Relaxed structures: R-3m NaErS2(10-11) on Pnma MoO3(100)

4 cells of NaErS2(10-11) on 7 of MoO3(100), with [2-31-1] along [012]; the film is strained by +0.0% and −3.1% in the plane and +0.2% along its normal. The learned potential PET-MAD placed the film on the substrate, for up to three pairs of terminations. DFT then relaxed up to 6 Å on each side of the interface, with the rest of the substrate held and the rest of the film rigid, and the same atoms of each slab alone.

The interface (24 Er, 42 Mo, 24 Na, 126 O and 48 S atoms), relaxed in r2SCAN+rVV10:
264
Lattice="3.6869 7.8029 0 -11.0606 3.9015 0 0 0 56" pbc="T T F"
O -10.141 4.014 7.522
O -6.454 4.014 7.522
O -2.768 4.014 7.522
O 0.919 4.014 7.522
O -6.454 7.915 7.522
O -2.768 7.915 7.522
O 0.919 7.915 7.522
Mo -10.141 4.184 9.178
Mo -6.454 4.184 9.178
Mo -2.768 4.184 9.178
Mo 0.919 4.184 9.178
Mo -6.454 8.085 9.178
Mo -2.767 8.085 9.178
Mo 0.919 8.085 9.178
O -2.769 2.015 9.395
O 0.918 2.015 9.395
O -6.456 5.917 9.395
O -2.769 5.917 9.395
O 0.918 5.917 9.395
O -6.456 9.818 9.395
O -2.769 9.818 9.395
O -8.299 3.886 9.719
O -4.612 3.886 9.719
O -0.925 3.886 9.719
O -8.299 7.787 9.719
O -4.612 7.787 9.719
O -0.925 7.788 9.719
O 2.762 7.787 9.719
O -10.143 3.903 11.556
O -6.456 3.903 11.556
O -2.769 3.903 11.556
O 0.917 3.903 11.556
O -6.456 7.804 11.556
O -2.769 7.804 11.556
O 0.917 7.804 11.556
O -4.614 1.88 11.856
O -0.927 1.88 11.856
O -8.3 5.781 11.856
O -4.614 5.781 11.856
O -0.927 5.781 11.856
O -8.3 9.682 11.856
O -4.614 9.682 11.856
Mo -8.297 3.609 12.084
Mo -4.61 3.609 12.084
Mo -0.923 3.609 12.084
Mo -8.297 7.511 12.084
Mo -4.61 7.511 12.084
Mo -0.923 7.511 12.084
Mo 2.764 7.511 12.084
O -8.296 3.767 13.749
O -4.609 3.767 13.749
O -0.922 3.767 13.749
O -8.295 7.669 13.749
O -4.609 7.669 13.749
O -0.922 7.669 13.749
O 2.765 7.669 13.749
O -2.765 1.817 14.344
O -10.139 5.718 14.344
O -6.452 5.718 14.344
O -2.765 5.718 14.344
O 0.922 5.718 14.344
O -6.452 9.62 14.344
O -2.765 9.62 14.344
Mo -2.765 1.651 16.01
Mo -10.139 5.553 16.01
Mo -6.452 5.553 16.01
Mo -2.765 5.553 16.01
Mo 0.922 5.553 16.01
Mo -6.452 9.454 16.01
Mo -2.765 9.454 16.01
O -10.139 3.819 16.232
O -6.452 3.819 16.232
O -2.765 3.819 16.232
O 0.922 3.819 16.232
O -6.452 7.721 16.232
O -2.765 7.721 16.232
O 0.922 7.721 16.232
O -4.609 1.95 16.54
O -0.922 1.95 16.54
O -8.295 5.852 16.54
O -4.609 5.852 16.54
O -0.922 5.852 16.54
O 2.765 5.852 16.54
O -4.609 9.753 16.54
O -2.765 1.951 18.36
O 0.922 1.951 18.36
O -6.452 5.853 18.36
O -2.765 5.853 18.36
O 0.922 5.853 18.36
O -6.452 9.754 18.36
O -2.765 9.754 18.36
O -8.296 3.984 18.669
O -4.609 3.984 18.669
O -0.922 3.984 18.669
O -8.296 7.885 18.669
O -4.609 7.885 18.669
O -0.922 7.885 18.669
O 2.765 7.885 18.669
Mo -4.609 2.25 18.891
Mo -0.922 2.25 18.891
Mo -8.296 6.152 18.891
Mo -4.609 6.152 18.891
Mo -0.922 6.152 18.891
Mo 2.765 6.152 18.891
Mo -4.609 10.053 18.891
O -4.609 2.085 20.557
O -0.922 2.085 20.557
O -8.296 5.986 20.557
O -4.609 5.986 20.557
O -0.922 5.986 20.557
O 2.765 5.986 20.557
O -4.609 9.888 20.557
O -10.139 4.035 21.152
O -6.452 4.035 21.152
O -2.765 4.036 21.152
O 0.922 4.036 21.152
O -6.452 7.937 21.152
O -2.765 7.937 21.152
O 0.922 7.937 21.152
Mo -10.126 4.201 22.815
Mo -6.455 4.189 22.814
Mo -2.808 4.181 22.817
Mo 0.9 4.2 22.809
Mo -6.463 8.111 22.81
Mo -2.738 8.103 22.812
Mo 0.943 8.099 22.811
O -2.767 2.04 23.034
O 0.929 2.039 23.018
O -6.433 5.928 23.031
O -2.783 5.924 23.04
O 0.919 5.943 23.027
O -2.776 9.843 23.041
O -6.454 9.852 23.027
O -8.308 7.805 23.327
O -4.633 3.901 23.416
O -0.95 3.884 23.374
O -8.283 3.963 23.416
O -4.602 7.827 23.359
O -0.904 7.871 23.355
O 2.777 7.869 23.389
O -6.487 7.755 25.042
O 0.923 3.842 25.079
O -2.795 3.869 25.192
O -10.151 3.953 25.243
O -0.891 5.805 25.154
O -2.746 7.814 25.153
O 0.948 7.83 25.253
O -8.288 9.718 25.263
O -6.436 3.881 25.358
O -4.65 9.751 25.357
Mo -0.917 3.708 25.634
O -4.602 5.777 25.582
Mo -8.302 7.533 25.617
Mo -4.604 7.535 25.552
O -8.296 5.77 25.713
Mo -0.917 7.473 25.686
Mo 2.776 7.485 25.74
O -4.612 1.888 25.802
O -0.943 1.952 25.845
Mo -8.3 3.635 25.783
Mo -4.591 3.652 25.867
O -0.876 4.28 27.236
O -4.8 7.949 27.176
O -8.311 8.026 27.227
O -0.982 7.151 27.35
O 2.821 7.275 27.445
O -8.36 3.545 27.5
O -4.416 3.945 27.547
Na -6.425 8.779 28.402
Na -1.834 2.787 28.524
S -6.815 6.219 28.92
S 0.561 1.666 29.043
S -3.329 7.338 29.179
S 0.446 8.604 29.209
Er -0.95 6.486 29.715
Er -8.335 4.342 29.777
Er -4.638 5.18 29.802
Er 2.691 7.517 29.852
S 1.343 5.295 30.583
S -6.082 3.15 30.722
S -2.265 4.26 30.688
S -6.125 10.065 30.68
Na -7.366 7.653 31.409
Na 0.145 2.901 31.477
Na -3.699 8.678 31.503
Na -3.667 1.913 31.594
S -8.613 5.363 32.307
S -4.932 6.305 32.281
S -1.244 7.337 32.295
S -1.232 0.56 32.381
Er 1.039 6.221 33.144
Er -6.341 4.244 33.162
Er -2.645 5.252 33.178
Er -6.341 11.096 33.191
S -4.05 3.105 34.055
S -0.364 4.08 34.055
S -7.737 8.957 34.055
S -4.05 9.932 34.055
Na -1.657 1.811 34.854
Na -9.031 6.688 34.854
Na -5.344 7.663 34.854
Na -1.657 8.638 34.854
S -10.324 4.418 35.655
S -6.637 5.393 35.655
S -2.95 6.369 35.655
S 0.737 7.344 35.655
Er -8.028 3.243 36.529
Er -4.341 4.218 36.529
Er -0.655 5.194 36.529
Er -8.028 10.07 36.529
S -5.734 2.067 37.402
S -2.047 3.042 37.402
S 1.64 4.018 37.402
S -5.734 8.895 37.402
Na 0.346 1.748 38.202
Na -7.027 6.625 38.202
Na -3.341 7.6 38.202
Na 0.346 8.576 38.202
S -8.321 4.355 39.003
S -4.634 5.33 39.003
S -0.947 6.306 39.003
S 2.74 7.281 39.003
Er -6.025 3.18 39.877
Er -2.338 4.156 39.877
Er 1.349 5.131 39.877
Er -6.025 10.008 39.877
S -3.73 2.004 40.75
S -0.044 2.98 40.75
S -7.417 7.857 40.75
S -3.73 8.832 40.75
Na -1.337 0.71 41.549
Na -8.711 5.587 41.549
Na -5.024 6.562 41.549
Na -1.337 7.538 41.549
S -6.317 4.293 42.35
S -2.63 5.268 42.35
S 1.057 6.243 42.35
S -6.317 11.12 42.35
Er -4.036 3.143 43.253
Er -0.343 4.111 43.258
Er -7.722 8.996 43.253
Er -4.029 9.963 43.258
S -1.739 1.934 44.086
S -9.092 6.806 44.078
S -5.426 7.786 44.086
S -1.719 8.757 44.078
Na -10.37 4.489 45.043
Na -6.735 5.472 45.046
Na -2.996 6.44 45.043
Na 0.639 7.423 45.046
S -7.971 3.129 45.787
S -4.34 4.129 45.843
S -0.598 5.08 45.787
S -8.027 9.981 45.843
Er -1.978 2.89 46.542
Er -5.665 8.742 46.542
Er 1.694 3.778 46.561
Er -1.993 9.63 46.561
S 0.214 1.928 47.6
S -3.473 7.78 47.6
S -7.147 6.884 47.655
S 0.227 8.835 47.655
Na -4.871 5.612 48.139
Na 2.503 7.563 48.139

The strained slab of R-3m NaErS2(10-11) alone (24 Er, 24 Na and 48 S atoms), relaxed in r2SCAN+rVV10:
96
Lattice="3.6869 7.8029 0 -11.0606 3.9015 0 0 0 33.6" pbc="T T F"
Na -1.898 2.683 6.893
Na -5.585 8.536 6.893
S 0.38 1.411 7.443
S -3.307 7.263 7.443
S -6.979 6.353 7.48
S 0.394 8.303 7.48
Er -8.466 4.533 8.529
Er -4.796 5.435 8.545
Er -1.092 6.484 8.529
Er 2.578 7.386 8.545
S -2.442 4.208 9.214
S -6.128 10.06 9.214
S -6.179 3.26 9.273
S 1.194 5.211 9.273
Na -3.789 1.885 9.966
Na -0.037 2.851 9.974
Na -7.476 7.737 9.967
Na -3.724 8.703 9.973
S -1.339 0.525 10.962
S -8.735 5.406 10.966
S -5.026 6.377 10.962
S -1.361 7.357 10.966
Er -6.43 4.222 11.779
Er -2.738 5.19 11.786
Er 0.944 6.173 11.779
Er -6.425 11.042 11.786
S -4.146 3.077 12.653
S -0.459 4.053 12.653
S -7.833 8.929 12.653
S -4.146 9.905 12.653
Na -1.753 1.783 13.452
Na -9.127 6.66 13.452
Na -5.44 7.635 13.452
Na -1.753 8.611 13.452
S -10.42 4.39 14.254
S -6.733 5.365 14.254
S -3.046 6.341 14.254
S 0.641 7.316 14.254
Er -8.124 3.215 15.127
Er -4.437 4.191 15.127
Er -0.75 5.166 15.127
Er -8.124 10.043 15.127
S -2.143 3.015 16
S 1.544 3.99 16
S -5.83 8.867 16
S -2.143 9.842 16
Na 0.25 1.72 16.8
Na -7.123 6.597 16.8
Na -3.436 7.573 16.8
Na 0.25 8.548 16.8
S -8.416 4.327 17.601
S -4.729 5.303 17.601
S -1.043 6.278 17.601
S 2.644 7.254 17.601
Er -6.121 3.153 18.475
Er -2.434 4.128 18.475
Er 1.253 5.103 18.475
Er -6.121 9.98 18.475
S -3.826 1.977 19.348
S -0.139 2.952 19.348
S -7.513 7.829 19.348
S -3.826 8.804 19.348
Na -1.433 0.682 20.147
Na -8.807 5.559 20.147
Na -5.12 6.535 20.147
Na -1.433 7.51 20.147
S -6.413 4.265 20.948
S -2.726 5.24 20.948
S 0.961 6.216 20.948
S -6.413 11.092 20.948
Er -4.131 3.116 21.851
Er -0.438 4.083 21.856
Er -7.818 8.968 21.851
Er -4.125 9.935 21.856
S -1.835 1.907 22.684
S -9.188 6.778 22.676
S -5.522 7.759 22.684
S -1.814 8.729 22.676
Na -10.466 4.462 23.642
Na -6.831 5.444 23.644
Na -3.092 6.412 23.642
Na 0.543 7.395 23.644
S -8.067 3.101 24.385
S -4.435 4.101 24.441
S -0.693 5.052 24.385
S -8.122 9.954 24.441
Er -2.074 2.862 25.14
Er -5.761 8.715 25.14
Er 1.598 3.75 25.159
Er -2.089 9.603 25.159
S 0.118 1.9 26.198
S -3.568 7.752 26.198
S -7.243 6.856 26.253
S 0.131 8.807 26.253
Na -4.967 5.584 26.737
Na 2.407 7.535 26.737
